Relaxed crystal structures

HfTi2O6 (P-31m), relaxed in r2SCANh:
{"group": "P-31m", "cell": {"a": 4.998, "c": 4.526}, "sites": [["Hf", "1a", 0, 0, 0], ["Ti", "2d", "1/3", "2/3", 0.5], ["O", "6k", 0.3438, 0, 0.2679]]}

PbTi2O6 (P-31m), relaxed in r2SCANh:
{"group": "P-31m", "cell": {"a": 5.069, "c": 4.561}, "sites": [["Pb", "1a", 0, 0, 0], ["Ti", "2d", "1/3", "2/3", 0.5], ["O", "6k", 0.3537, 0, 0.2713]]}

TiO2 (Pnma), relaxed in r2SCANh:
{"group": "Pnma", "cell": {"a": 5.153, "b": 3.157, "c": 6.254}, "sites": [["Ti", "4c", 0.2554, 0.25, 0.1004], ["O", "4c", 0.3654, 0.25, 0.4146], ["O", "4c", 0.0103, 0.75, 0.3492]]}

HfTi2O6 (C2/m), relaxed in r2SCANh:
{"group": "C2/m", "cell": {"a": 9.793, "b": 3.615, "c": 6.613, "beta": 118.73}, "sites": [["Hf", "2a", 0, 0, 0], ["Ti", "4i", 0.8225, 0, 0.3779], ["O", "4i", 0.9784, 0, 0.2964], ["O", "4i", 0.6418, 0, 0.0931], ["O", "4i", 0.2775, 0, 0.3986]]}

HfTi2O6 (C2/m), relaxed in r2SCANh:
{"group": "I2/m", "cell": {"a": 11.049, "b": 3.434, "c": 4.884, "beta": 98.57}, "sites": [["Hf", "2a", 0, 0, 0], ["Ti", "4i", 0.311, 0, 0.0232], ["O", "4i", 0.4679, 0, 0.2456], ["O", "4i", 0.1879, 0, 0.2833], ["O", "4i", 0.1578, 0, 0.7646]]}

HfTi2O6 (P-3), relaxed in r2SCANh:
{"group": "P-3", "cell": {"a": 4.999, "c": 4.528}, "sites": [["Hf", "1a", 0, 0, 0], ["Ti", "2d", "1/3", "2/3", 0.5152], ["O", "6g", 0.3436, -0.0001, 0.2678]]}

HfO2 (P21/c), relaxed in r2SCANh:
{"group": "P2_1/c", "cell": {"a": 5.109, "b": 5.173, "c": 5.285, "beta": 99.43}, "sites": [["Hf", "4e", 0.2761, 0.0415, 0.2082], ["O", "4e", 0.0702, 0.3337, 0.3443], ["O", "4e", 0.4483, 0.7576, 0.4786]]}

HfTi2O6 (C2/m), relaxed in r2SCANh:
{"group": "C2/m", "cell": {"a": 14.325, "b": 3.064, "c": 4.834, "beta": 89.87}, "sites": [["Hf", "2a", 0, 0, 0], ["Ti", "4i", 0.6604, 0, 0.5021], ["O", "4i", 0.1032, 0, 0.3074], ["O", "4i", 0.5666, 0, 0.7974], ["O", "4i", 0.223, 0, 0.6886]]}

HfTi2O6 (P312), relaxed in r2SCANh:
{"group": "P312", "cell": {"a": 5.078, "c": 4.336}, "sites": [["Ti", "1a", 0, 0, 0], ["Hf", "1d", "1/3", "2/3", 0.5], ["Ti", "1f", "2/3", "1/3", 0.5], ["O", "6l", 0.334, 0.0161, 0.255]]}

TiO2 (P-31m), relaxed in r2SCANh:
{"group": "P-31m", "cell": {"a": 4.927, "c": 4.318}, "sites": [["Ti", "1a", 0, 0, 0], ["Ti", "2d", "1/3", "2/3", 0.5], ["O", "6k", 0.3322, 0, 0.2587]]}
